Relaxed structures from a DFT study of interstitial O in amorphous In-Ga oxide (In:Ga = 3:1)

They can include metastable forms and reference structures, such as a clean host or a free molecule. Learned potentials proposed many of the starting structures, and made any amorphous part.

A periodic cell (Ga18In54O109), relaxed in r2SCAN:
181
Lattice="13.2593 0 0 0 13.2593 0 0 0 13.2593" pbc="T T T"
In 4.934 10.448 0.035
O 1.594 7.747 0.127
O 9.772 12.442 0.097
In 4.284 1.32 0.347
O 2.08 2.334 0.345
Ga 5.368 4.571 0.359
In 3.493 7.106 0.541
In 8.479 10.642 0.45
O 0.185 13.249 0.59
O 0.241 4.763 0.753
O 11.451 6.816 0.827
In 11.58 11.466 0.85
Ga 1.95 4.059 0.937
O 7.218 4.147 0.891
O 5.388 6.319 0.866
O 10.292 9.737 1.087
Ga 1.523 11.939 1.063
O 10.136 4.485 1.189
O 8.753 6.75 1.221
In 6.855 7.65 1.284
O 3.08 13.128 1.267
O 4.775 3.131 1.41
O 5.91 0.552 1.516
O 11.689 2.058 1.52
O 0.143 10.621 1.455
O 8.63 1.172 1.798
O 4.635 10.573 2.038
In 6.877 2.345 2.071
Ga 8.43 5.046 2.085
In 12.067 5.158 2.298
In 10.378 8.03 2.294
O 7.794 11.29 2.297
In 12.871 0.649 2.534
O 2.551 4.628 2.582
O 3.243 7.441 2.607
In 10.158 2.515 2.817
In 5.86 12.101 2.777
O 11.205 12.51 2.761
O 6.238 8.46 3.026
O 1.253 12.442 3.002
Ga 2.809 0.243 3.056
In 8.948 12.774 3.108
O 8.414 3.553 3.212
O 0.236 6.481 3.193
Ga 2.028 6.242 3.335
In 4.007 3.328 3.523
In 4.184 9.062 3.507
O 2.467 1.93 3.581
O 10.744 6.336 3.584
In 0.136 10.436 3.559
O 11.675 3.707 3.734
O 7.662 5.941 3.733
O 11.694 9.061 3.682
O 6.035 2.483 3.945
O 4.303 12.982 3.985
O 8.857 8.302 4.186
O 1.988 9.577 4.168
O 9.855 1.089 4.349
O 5.038 4.947 4.356
O 7.033 12.863 4.39
Ga 7.016 7.638 4.499
O 12.615 1.075 4.56
In 6.95 4.185 4.897
In 12.419 7.011 4.906
In 10.157 9.755 4.903
O 9.564 11.736 4.915
Ga 11.225 12.981 4.908
Ga 12.567 2.898 5.113
O 2.4 6.209 5.143
O 4.715 10.347 5.06
O 12.476 11.554 5.146
In 9.337 6.172 5.217
O 5.199 7.718 5.271
O 1.072 3.279 5.375
Ga 4.233 6.169 5.424
In 5.818 1.055 5.478
In 3.514 11.895 5.618
Ga 2.288 1.949 5.726
O 4.113 2.351 5.704
O 2.098 0.142 5.815
O 8.8 4.121 5.945
Ga 1.686 9.069 5.917
O 13.193 8.594 5.996
In 9.438 2.02 6.159
O 12.938 5.407 6.216
In 7.778 11.962 6.175
O 7.552 6.83 6.278
O 10.82 7.011 6.405
O 11.352 2.983 6.508
In 0.449 12.427 6.604
O 7.66 0.796 6.711
O 1.936 10.844 6.691
O 10.904 0.153 6.755
O 6.424 3.302 6.84
In 1.589 4.823 6.758
In 5.184 9.329 6.824
O 7.233 10.014 6.758
O 5.108 12.743 6.761
O 10.322 9.873 6.927
O 3.034 8.472 7.036
O 3.986 5.377 7.085
O 0.164 1.081 7.55
O 2.408 2.898 7.587
In 4.504 3.401 7.585
In 11.425 5.013 7.555
In 11.789 8.554 7.755
In 10.864 11.716 8.03
Ga 7.141 6.955 8.081
In 7.942 3.783 8.227
O 8.713 11.918 8.231
O 9.433 2.111 8.309
O 12.93 11.485 8.289
In 11.55 1.717 8.368
In 3.455 6.93 8.446
O 5.5 7.873 8.352
In 8.586 9.745 8.408
O 9.558 5.028 8.488
O 4.38 10.544 8.479
Ga 4.662 12.397 8.496
O 1.658 5.842 8.591
O 0.408 8.799 8.64
In 2.144 10.007 8.652
In 8.039 0.667 8.907
O 0.451 0.951 9.009
O 12.159 3.615 9.01
O 6.776 5.39 9.006
O 11.72 6.719 9.068
O 8.502 7.738 9.129
O 3.07 12.973 9.152
In 2.397 1.713 9.405
O 10.683 9.817 9.359
O 4.368 2.607 9.532
O 5.994 13.24 9.534
In 0.434 7.103 9.745
O 11.204 13.16 9.715
O 7.197 2.515 9.856
O 2.91 8.46 9.99
O 7 9.908 9.964
O 4.13 5.85 10.101
In 9.951 6.118 10.148
In 13.203 12.304 10.223
In 4.968 8.998 10.322
O 1.565 10.854 10.488
Ga 5.555 1.654 10.614
Ga 5.892 5.763 10.59
O 1.683 3.09 10.778
In 12.983 3.931 10.815
In 6.746 11.728 10.885
O 8.323 13.132 10.884
In 2.804 4.722 11.059
O 6.24 7.454 11.132
O 4.751 11.001 11.245
O 1.281 0.274 11.315
O 0.863 5.686 11.251
In 8.024 8.492 11.287
In 11.208 9.309 11.332
In 10.142 12.246 11.283
In 3.005 12.296 11.258
O 13.038 8.302 11.514
O 4.115 0.796 11.619
O 8.686 5.337 11.734
O 9.951 7.587 11.728
O 9.23 10.279 11.655
O 5.773 4.396 11.803
In 7.732 3.466 11.856
O 11.351 4.987 11.89
O 11.977 11.285 11.851
O 12.56 2.254 11.985
In 1.876 9.264 11.969
O 6.412 1.794 12.345
O 9.246 2.162 12.381
O 4.033 8.71 12.531
Ga 0.774 1.393 12.684
In 13.191 6.625 12.937
In 10.973 3.01 13.049
Ga 10.013 6.001 13.026
O 2.519 11.045 13.016
O 6.811 11.884 12.953
In 7.987 0.516 13.093
O 3.239 5.008 13.111
O 7.033 9.158 13.173

A periodic cell (Ga18In54O109), relaxed in HSE06:
181
Lattice="13.2593 0 0 0 13.2593 0 0 0 13.2593" pbc="T T T"
In 4.939 10.416 0.038
O 1.584 7.729 0.083
O 9.797 12.437 0.07
O 2.083 2.354 0.335
In 4.256 1.331 0.362
Ga 5.397 4.588 0.357
In 8.474 10.662 0.453
O 0.176 0.001 0.596
In 3.474 7.11 0.552
O 0.257 4.794 0.791
O 11.448 6.834 0.826
In 11.557 11.435 0.847
Ga 1.957 4.074 0.94
O 7.222 4.148 0.897
O 5.38 6.337 0.853
O 10.257 9.745 1.122
Ga 1.505 11.952 1.06
O 10.143 4.504 1.201
O 8.744 6.753 1.217
In 6.857 7.649 1.281
O 3.052 13.145 1.271
O 4.777 3.152 1.389
O 5.845 0.583 1.55
O 11.653 2.048 1.527
O 0.12 10.643 1.47
O 8.607 1.154 1.788
O 4.663 10.564 2.033
In 6.876 2.339 2.057
Ga 8.44 5.044 2.077
In 12.064 5.176 2.307
In 10.384 8.031 2.298
O 7.782 11.317 2.285
In 12.822 0.621 2.518
O 2.574 4.631 2.581
O 3.218 7.455 2.61
In 10.153 2.518 2.83
In 5.852 12.12 2.754
O 11.176 12.497 2.751
O 6.227 8.425 3.026
O 1.236 12.462 2.997
Ga 2.797 0.241 3.06
In 8.94 12.775 3.107
O 8.41 3.541 3.19
O 0.24 6.459 3.237
Ga 2.034 6.229 3.352
In 4.041 3.341 3.5
In 4.191 9.058 3.502
O 2.534 1.935 3.613
O 10.753 6.354 3.592
In 0.12 10.441 3.562
O 11.676 3.712 3.725
O 7.676 5.925 3.741
O 11.677 9.085 3.685
O 6.043 2.475 3.94
O 4.281 12.942 3.985
O 8.849 8.301 4.188
O 1.952 9.583 4.176
O 9.833 1.087 4.35
O 5.053 4.929 4.38
O 7.015 12.838 4.39
O 12.58 1.081 4.525
Ga 7.017 7.617 4.497
In 6.965 4.166 4.894
In 12.421 6.984 4.932
In 10.139 9.748 4.9
O 9.557 11.728 4.907
Ga 11.216 12.98 4.908
Ga 12.561 2.89 5.1
O 4.65 10.316 5.078
O 12.491 11.577 5.141
O 2.422 6.164 5.151
In 9.338 6.171 5.215
O 5.205 7.706 5.278
In 5.802 1.016 5.45
O 1.063 3.254 5.392
Ga 4.249 6.153 5.445
In 3.495 11.894 5.631
Ga 2.317 1.949 5.705
O 4.149 2.318 5.741
O 2.084 0.146 5.832
O 8.818 4.117 5.91
Ga 1.674 9.082 5.922
O 13.191 8.566 6.009
In 9.426 2.032 6.149
O 12.936 5.389 6.247
In 7.793 11.97 6.168
O 7.565 6.839 6.277
O 10.82 6.989 6.403
O 11.351 2.967 6.502
In 0.445 12.425 6.617
O 10.907 0.139 6.75
O 7.639 0.799 6.697
O 1.93 10.847 6.714
In 1.588 4.809 6.763
In 5.176 9.328 6.821
O 7.217 10.044 6.771
O 5.082 12.732 6.763
O 6.444 3.37 6.856
O 10.328 9.868 6.918
O 3.015 8.473 7.046
O 4.006 5.38 7.109
O 0.139 1.046 7.623
O 2.425 2.915 7.577
In 4.521 3.4 7.58
In 11.424 4.985 7.568
In 11.782 8.547 7.739
In 10.873 11.712 8.026
Ga 7.13 6.963 8.068
In 7.937 3.786 8.246
O 8.731 11.927 8.204
O 9.421 2.099 8.284
O 5.496 7.88 8.338
O 12.927 11.486 8.296
In 11.525 1.703 8.355
In 8.58 9.766 8.399
O 9.559 5.01 8.483
In 3.445 6.931 8.451
O 4.389 10.538 8.491
Ga 4.67 12.392 8.502
O 1.644 5.869 8.57
O 0.385 8.794 8.653
In 2.134 9.981 8.658
In 8.039 0.66 8.892
O 0.504 0.913 9.023
O 12.134 3.584 9.024
O 6.811 5.42 9.036
O 11.687 6.72 9.06
O 8.487 7.763 9.114
O 3.106 12.988 9.19
O 10.661 9.823 9.346
In 2.423 1.727 9.382
O 4.401 2.565 9.502
O 6.014 13.227 9.537
In 0.395 7.089 9.731
O 11.22 13.154 9.712
O 7.216 2.511 9.851
O 2.938 8.467 9.989
O 7.019 9.944 9.971
O 4.122 5.827 10.089
In 9.874 6.184 10.091
In 13.221 12.302 10.224
In 4.979 9.038 10.28
O 1.585 10.848 10.484
Ga 5.571 1.641 10.621
Ga 5.88 5.793 10.589
O 1.699 3.11 10.735
In 12.98 3.907 10.81
In 6.752 11.75 10.907
O 8.357 13.121 10.856
In 2.772 4.758 11.069
O 6.233 7.495 11.105
O 0.834 5.676 11.226
O 1.287 0.25 11.346
In 8.012 8.528 11.296
In 11.211 9.297 11.297
O 4.769 10.998 11.275
In 10.158 12.219 11.264
In 3.014 12.3 11.27
O 13.018 8.281 11.498
O 4.151 0.783 11.649
O 8.735 5.317 11.709
O 9.932 7.591 11.702
O 9.244 10.269 11.672
In 7.749 3.471 11.838
O 5.812 4.431 11.807
O 11.977 11.26 11.834
O 12.583 2.27 12.014
O 11.405 4.972 11.96
In 1.89 9.264 11.968
O 6.459 1.797 12.332
O 9.272 2.195 12.383
O 4.014 8.708 12.557
Ga 0.782 1.386 12.694
In 13.175 6.608 12.921
Ga 10.034 5.995 13.008
O 2.499 11.049 13.017
O 6.853 11.924 12.954
In 8.053 0.538 13.055
In 10.992 3.03 13.063
O 3.22 5.032 13.102
O 7.028 9.173 13.188

A periodic cell (Ga18In54O109, charge -1, net moment 1 μB), relaxed in r2SCAN:
181
Lattice="13.2593 0 0 0 13.2593 0 0 0 13.2593" pbc="T T T"
In 4.917 10.437 0.075
O 9.79 12.412 0.061
O 1.561 7.746 0.209
O 2.088 2.344 0.285
Ga 5.36 4.566 0.341
In 4.282 1.325 0.353
O 0.212 0.016 0.502
In 3.457 7.079 0.563
In 8.413 10.655 0.554
In 11.541 11.393 0.829
Ga 1.982 4.059 0.926
O 7.217 4.152 0.887
O 0.289 4.784 0.856
O 5.354 6.302 0.882
O 11.445 6.855 0.874
Ga 1.498 11.956 1.056
O 10.114 4.49 1.242
O 8.721 6.751 1.196
In 6.822 7.627 1.294
O 10.202 9.804 1.297
O 3.071 13.139 1.258
O 4.769 3.139 1.404
O 11.673 2.063 1.528
O 0.12 10.645 1.494
O 5.859 0.591 1.568
O 8.63 1.133 1.821
In 6.883 2.345 2.066
Ga 8.437 5.049 2.094
O 4.593 10.632 2.065
In 12.036 5.192 2.317
In 10.331 8.039 2.344
In 12.858 0.628 2.444
O 7.728 11.312 2.379
O 2.597 4.658 2.566
O 3.229 7.465 2.641
In 10.131 2.499 2.816
In 5.818 12.154 2.814
O 11.209 12.504 2.778
Ga 2.784 0.284 3.029
O 6.19 8.45 3.021
O 1.237 12.488 2.974
O 8.389 3.535 3.219
In 8.964 12.741 3.159
Ga 2.028 6.245 3.349
O 0.231 6.469 3.259
In 4.035 3.371 3.518
In 4.179 9.114 3.518
O 2.473 1.973 3.599
O 10.711 6.34 3.613
In 0.12 10.43 3.606
O 11.613 3.729 3.742
O 7.682 5.941 3.747
O 11.665 9.082 3.731
O 6.023 2.524 3.943
O 4.251 13.039 4.007
O 8.779 8.329 4.153
O 2.076 9.716 4.166
O 9.896 1.067 4.39
O 5.048 4.996 4.361
O 7.017 12.924 4.411
O 12.646 1.078 4.467
Ga 7.001 7.625 4.479
In 6.962 4.22 4.901
In 12.404 7.124 4.901
Ga 11.301 12.937 4.853
Ga 12.568 2.858 5.014
O 9.605 11.693 4.968
In 10.11 9.604 5.082
O 4.702 10.416 5.09
O 2.4 6.213 5.165
O 12.576 11.582 5.191
O 1.027 3.361 5.347
In 9.383 6.229 5.305
O 5.221 7.742 5.294
In 5.833 1.144 5.513
Ga 4.24 6.195 5.452
In 3.47 11.981 5.636
Ga 2.274 2.013 5.666
O 4.1 2.409 5.722
O 0.064 8.758 5.849
O 2.007 0.225 5.926
O 8.836 4.136 5.937
Ga 1.822 9.17 5.909
In 9.484 2.065 6.163
O 10.778 7.547 6.193
In 7.761 12.015 6.152
O 12.838 5.583 6.343
O 7.56 6.828 6.291
O 11.461 2.888 6.505
O 7.681 0.92 6.683
O 11.214 0.149 6.757
In 1.525 4.889 6.753
In 5.215 9.369 6.824
O 7.248 10.049 6.772
O 1.966 10.912 6.768
In 0.406 12.455 6.795
O 5.093 12.827 6.761
O 6.395 3.39 6.855
O 3.133 8.506 7.014
O 4.01 5.409 7.111
O 10.288 10.001 7.095
O 2.318 2.914 7.543
In 4.45 3.42 7.626
In 12.105 9.008 7.597
In 11.515 4.748 7.664
Ga 7.123 7.002 8.079
In 10.725 11.849 8.058
O 8.582 12.079 8.146
In 7.972 3.836 8.193
O 9.53 2.13 8.307
O 9.587 5.153 8.324
O 12.738 11.162 8.259
In 11.7 1.55 8.393
O 5.507 7.914 8.381
O 0.364 0.563 8.47
In 3.45 6.951 8.473
O 0.679 8.655 8.496
In 8.514 9.858 8.487
O 4.447 10.602 8.494
Ga 4.66 12.465 8.493
O 1.68 5.828 8.607
In 2.289 10.011 8.684
In 8.031 0.759 8.923
O 12.414 3.359 8.962
O 6.848 5.439 9.034
O 8.42 7.828 9.162
O 3.054 12.982 9.151
In 2.101 1.628 9.256
O 11.251 8.066 9.328
O 5.973 0.052 9.542
O 11.958 5.873 9.499
O 4.246 2.609 9.551
In 0.392 7.089 9.747
O 10.249 10.468 9.663
O 7.186 2.573 9.809
O 11.23 13.172 9.77
In 9.893 6.343 9.976
O 3.002 8.475 10.016
O 4.146 5.806 10.083
O 6.992 9.982 10.073
In 13.161 12.226 10.164
In 5.009 9.02 10.373
O 1.549 10.843 10.46
Ga 5.489 1.696 10.61
Ga 5.898 5.774 10.585
O 1.597 3.049 10.686
In 12.928 4.064 10.795
In 6.66 11.832 10.944
O 8.345 13.111 10.867
In 2.823 4.609 10.994
O 1.232 0.312 11.167
O 6.244 7.45 11.193
In 11.215 9.224 11.213
In 10.089 12.028 11.219
O 0.966 5.696 11.291
O 4.714 11.019 11.295
In 2.961 12.319 11.254
In 7.997 8.519 11.394
O 13.111 8.296 11.511
O 8.819 5.276 11.618
O 4.133 0.759 11.652
In 7.757 3.481 11.831
O 5.807 4.402 11.792
O 9.94 7.55 11.761
O 11.988 11.173 11.848
O 12.559 2.31 11.939
O 9.222 10.12 11.927
In 1.852 9.246 12.008
O 11.502 4.97 12.163
O 6.442 1.792 12.302
O 9.268 2.2 12.405
Ga 0.776 1.433 12.575
O 3.989 8.71 12.576
Ga 10.045 5.999 12.994
In 13.192 6.58 12.957
O 2.462 11.061 12.998
O 6.818 11.948 13
In 8.085 0.532 13.053
In 11.009 3.032 13.07
O 3.266 4.973 13.066
O 6.899 9.206 13.251

A periodic cell (Ga18In54O109, charge -1, net moment 1 μB), relaxed in HSE06:
181
Lattice="13.2593 0 0 0 13.2593 0 0 0 13.2593" pbc="T T T"
O 6.898 9.214 0
O 9.814 12.407 0.04
In 4.912 10.39 0.076
O 1.542 7.738 0.185
O 2.087 2.368 0.268
In 4.263 1.339 0.364
Ga 5.389 4.583 0.35
O 0.211 0.036 0.505
In 8.414 10.667 0.545
In 3.433 7.081 0.579
In 11.522 11.366 0.82
Ga 1.974 4.074 0.929
O 7.214 4.152 0.914
O 0.287 4.81 0.877
O 5.345 6.323 0.868
O 11.44 6.868 0.871
Ga 1.487 11.977 1.053
O 10.12 4.514 1.235
O 8.705 6.755 1.206
In 6.818 7.633 1.295
O 10.184 9.801 1.307
O 3.057 13.16 1.262
O 4.766 3.157 1.388
O 11.634 2.047 1.527
O 0.099 10.674 1.5
O 5.821 0.621 1.588
O 8.617 1.12 1.823
In 6.89 2.341 2.065
Ga 8.446 5.049 2.097
O 4.622 10.621 2.059
In 12.032 5.206 2.325
In 10.333 8.041 2.348
In 12.818 0.607 2.428
O 7.728 11.336 2.359
O 2.6 4.655 2.569
O 3.207 7.467 2.65
In 10.13 2.485 2.836
In 5.821 12.168 2.784
O 11.184 12.497 2.773
Ga 2.779 0.284 3.037
O 6.173 8.422 3.024
O 1.227 12.509 2.961
O 8.4 3.527 3.211
In 8.965 12.735 3.162
O 0.231 6.447 3.301
Ga 2.028 6.229 3.37
In 4.058 3.378 3.499
In 4.172 9.111 3.512
O 2.53 1.977 3.625
O 10.709 6.348 3.607
In 0.112 10.43 3.594
O 11.621 3.721 3.725
O 11.666 9.083 3.739
O 7.688 5.929 3.762
O 6.034 2.517 3.945
O 4.24 12.998 4.002
O 8.772 8.34 4.149
O 2.038 9.696 4.159
O 9.88 1.06 4.411
O 12.615 1.08 4.433
O 5.056 4.974 4.379
O 7.005 12.891 4.412
Ga 7 7.614 4.481
In 6.97 4.206 4.905
In 12.398 7.111 4.923
Ga 11.304 12.926 4.852
Ga 12.56 2.849 5.01
O 9.611 11.68 4.964
In 10.115 9.583 5.088
O 4.632 10.382 5.109
O 2.42 6.159 5.178
O 12.599 11.583 5.17
In 9.376 6.233 5.292
O 5.224 7.728 5.301
O 1.019 3.329 5.367
In 5.824 1.104 5.49
Ga 4.256 6.176 5.473
In 3.46 11.986 5.649
Ga 2.299 2.011 5.674
O 4.133 2.373 5.76
O 1.996 0.225 5.92
O 8.85 4.147 5.917
O 0.071 8.715 5.89
Ga 1.818 9.186 5.911
In 7.788 12.019 6.145
In 9.463 2.093 6.157
O 10.763 7.543 6.17
O 12.814 5.551 6.35
O 7.576 6.849 6.296
O 11.455 2.872 6.501
O 7.661 0.922 6.668
In 1.505 4.877 6.749
O 11.297 0.105 6.762
In 5.208 9.364 6.819
O 7.231 10.082 6.791
O 1.961 10.916 6.781
In 0.395 12.463 6.793
O 5.066 12.818 6.767
O 6.416 3.445 6.869
O 3.118 8.507 7.023
O 4.053 5.415 7.137
O 10.306 10 7.092
O 2.336 2.93 7.538
In 4.469 3.42 7.623
In 12.124 9.031 7.602
In 11.502 4.728 7.681
Ga 7.127 7.01 8.078
In 10.742 11.841 8.068
O 8.617 12.093 8.12
In 7.962 3.844 8.214
O 9.533 2.098 8.278
O 9.582 5.126 8.344
O 12.749 11.165 8.263
In 11.711 1.532 8.379
O 5.511 7.923 8.366
O 0.386 0.567 8.475
In 3.451 6.947 8.475
O 0.662 8.672 8.546
In 8.518 9.873 8.479
O 4.448 10.597 8.507
Ga 4.666 12.461 8.502
O 1.67 5.857 8.571
In 2.287 9.995 8.687
In 8.039 0.753 8.911
O 12.35 3.344 8.99
O 6.867 5.466 9.062
In 2.127 1.634 9.242
O 8.419 7.848 9.158
O 3.078 12.993 9.18
O 11.223 8.065 9.3
O 5.992 0.033 9.548
O 4.281 2.559 9.515
O 11.931 5.91 9.481
In 0.379 7.074 9.738
O 10.245 10.46 9.66
O 7.214 2.569 9.8
O 11.258 13.157 9.769
In 9.871 6.334 9.976
O 3.034 8.479 10.009
O 4.134 5.779 10.077
O 7.008 10.016 10.069
In 13.184 12.228 10.161
In 5.026 9.067 10.309
O 1.569 10.845 10.46
Ga 5.5 1.674 10.61
O 1.61 3.072 10.639
Ga 5.882 5.805 10.59
In 12.921 4.052 10.791
O 8.374 13.106 10.845
In 2.793 4.64 11.019
In 6.677 11.846 10.967
O 1.238 0.307 11.18
O 6.227 7.497 11.163
In 11.209 9.214 11.206
In 10.102 12.012 11.206
O 0.938 5.689 11.275
O 4.736 11.016 11.326
In 2.97 12.321 11.267
In 7.99 8.537 11.382
O 13.096 8.285 11.498
O 8.837 5.263 11.621
O 4.157 0.747 11.677
O 9.923 7.549 11.743
In 7.763 3.481 11.809
O 5.839 4.441 11.806
O 11.984 11.15 11.84
O 9.224 10.113 11.931
O 12.578 2.339 11.969
In 1.848 9.249 12.014
O 11.514 4.975 12.167
O 6.476 1.795 12.278
O 9.278 2.228 12.415
Ga 0.78 1.432 12.581
O 3.949 8.705 12.608
In 13.176 6.577 12.947
In 8.134 0.546 13.032
Ga 10.048 5.998 12.994
O 2.437 11.071 12.997
O 6.87 11.988 12.999
In 11.015 3.048 13.082
O 3.24 4.999 13.068

A periodic cell (Ga18In54O109, charge -2), relaxed in r2SCAN:
181
Lattice="13.2593 0 0 0 13.2593 0 0 0 13.2593" pbc="T T T"
In 4.893 10.423 0.077
O 9.792 12.418 0.069
O 1.551 7.738 0.234
O 2.085 2.341 0.314
Ga 5.363 4.57 0.331
In 4.261 1.338 0.36
O 0.228 0.018 0.491
In 8.402 10.657 0.55
In 3.444 7.072 0.588
In 11.531 11.363 0.819
Ga 1.983 4.066 0.933
O 7.217 4.157 0.887
O 0.299 4.795 0.888
O 5.347 6.299 0.895
O 11.429 6.859 0.889
Ga 1.5 11.95 1.05
O 8.715 6.745 1.18
O 10.11 4.462 1.294
In 6.818 7.63 1.276
O 10.177 9.813 1.332
O 3.075 13.13 1.264
O 4.762 3.152 1.401
O 11.661 2.036 1.523
O 0.117 10.642 1.491
O 5.842 0.605 1.568
O 8.62 1.138 1.817
In 6.875 2.352 2.062
Ga 8.437 5.05 2.1
O 4.588 10.629 2.07
In 12.024 5.205 2.321
In 12.852 0.609 2.429
In 10.309 8.032 2.358
O 7.715 11.321 2.373
O 2.598 4.664 2.578
O 3.221 7.461 2.664
In 10.125 2.514 2.806
In 5.81 12.162 2.803
O 11.207 12.49 2.771
Ga 2.775 0.282 3.034
O 6.183 8.441 3.01
O 1.238 12.476 2.969
In 8.97 12.739 3.142
O 8.367 3.527 3.228
O 0.22 6.467 3.287
Ga 2.016 6.243 3.37
In 4.025 3.379 3.526
In 4.181 9.109 3.528
O 2.471 1.972 3.607
O 10.696 6.33 3.636
In 0.119 10.402 3.603
O 11.628 3.718 3.731
O 7.681 5.94 3.747
O 11.662 9.072 3.728
O 6.004 2.532 3.938
O 4.247 13.039 4.009
O 8.769 8.349 4.132
O 2.075 9.706 4.182
O 9.9 1.064 4.379
O 5.027 5.003 4.388
O 7.012 12.934 4.399
O 12.652 1.06 4.453
Ga 7.008 7.623 4.467
Ga 11.302 12.921 4.837
In 6.947 4.228 4.899
In 12.391 7.114 4.93
Ga 12.572 2.837 4.999
O 9.605 11.689 4.954
In 10.114 9.588 5.095
O 4.71 10.419 5.088
O 2.383 6.21 5.186
O 12.579 11.567 5.177
In 9.39 6.207 5.349
O 5.225 7.741 5.289
O 1.021 3.351 5.368
In 5.821 1.145 5.501
Ga 4.224 6.207 5.483
In 3.47 11.974 5.639
Ga 2.275 2.007 5.682
O 4.099 2.413 5.729
O 2.002 0.215 5.917
O 8.825 4.131 5.922
O 0.048 8.767 5.85
Ga 1.811 9.152 5.928
In 9.467 2.072 6.143
In 7.761 12.026 6.133
O 10.753 7.581 6.18
O 7.562 6.837 6.29
O 12.818 5.584 6.386
O 11.446 2.859 6.472
O 11.242 0.118 6.745
O 7.669 0.951 6.664
In 1.507 4.878 6.789
In 5.218 9.365 6.823
O 7.243 10.062 6.764
O 1.97 10.901 6.774
In 0.403 12.422 6.787
O 5.089 12.835 6.758
O 6.394 3.429 6.862
O 3.154 8.493 6.996
O 3.977 5.422 7.141
O 10.276 10.017 7.102
O 2.328 2.904 7.552
In 4.455 3.432 7.636
In 12.117 9.03 7.63
In 11.562 4.635 7.719
Ga 7.131 7.019 8.08
In 10.712 11.853 8.067
O 8.563 12.119 8.114
In 7.992 3.868 8.188
O 9.549 2.142 8.293
O 9.608 5.196 8.251
O 12.724 11.133 8.268
In 11.724 1.499 8.362
O 5.512 7.921 8.383
O 0.396 0.484 8.473
In 3.379 6.971 8.5
O 0.749 8.607 8.462
In 8.508 9.886 8.479
O 4.451 10.614 8.485
Ga 4.665 12.477 8.493
O 1.632 5.817 8.648
In 2.293 10.015 8.696
In 8.032 0.783 8.914
O 12.639 3.207 8.866
O 6.851 5.455 9.027
O 8.444 7.851 9.143
O 3.067 12.992 9.164
In 2.081 1.635 9.268
O 11.398 8.081 9.345
O 5.98 0.06 9.543
O 4.259 2.592 9.54
O 11.957 5.586 9.593
In 0.19 7.069 9.71
O 10.172 10.565 9.677
O 7.203 2.595 9.797
O 11.24 13.187 9.771
In 10.013 6.419 9.887
O 3.039 8.506 10.03
O 4.141 5.82 10.08
O 7.002 9.995 10.075
In 13.167 12.231 10.163
In 5.039 9.027 10.359
O 1.547 10.848 10.465
Ga 5.492 1.703 10.615
Ga 5.896 5.787 10.574
O 1.623 3.043 10.735
In 12.915 4.031 10.751
In 6.666 11.843 10.949
O 8.343 13.137 10.865
In 2.766 4.679 10.989
In 11.229 9.253 11.121
O 1.243 0.319 11.168
O 6.263 7.458 11.189
In 10.084 12.053 11.229
O 0.927 5.713 11.288
O 4.723 11.016 11.301
In 2.967 12.316 11.256
In 8.027 8.512 11.381
O 13.121 8.311 11.529
O 8.853 5.285 11.581
O 4.15 0.748 11.666
O 9.972 7.558 11.726
In 7.778 3.507 11.816
O 5.824 4.423 11.788
O 11.987 11.185 11.835
O 12.553 2.302 11.932
O 9.231 10.114 11.945
In 1.847 9.216 11.998
O 11.525 4.961 12.241
O 6.453 1.818 12.292
O 9.276 2.214 12.407
Ga 0.786 1.448 12.567
O 3.982 8.691 12.594
In 8.088 0.551 13.046
Ga 10.053 6.012 12.953
In 13.18 6.574 12.957
O 2.466 11.046 12.997
O 6.828 11.971 13.001
In 11.019 3.041 13.082
O 3.258 4.98 13.067
O 6.887 9.215 13.242
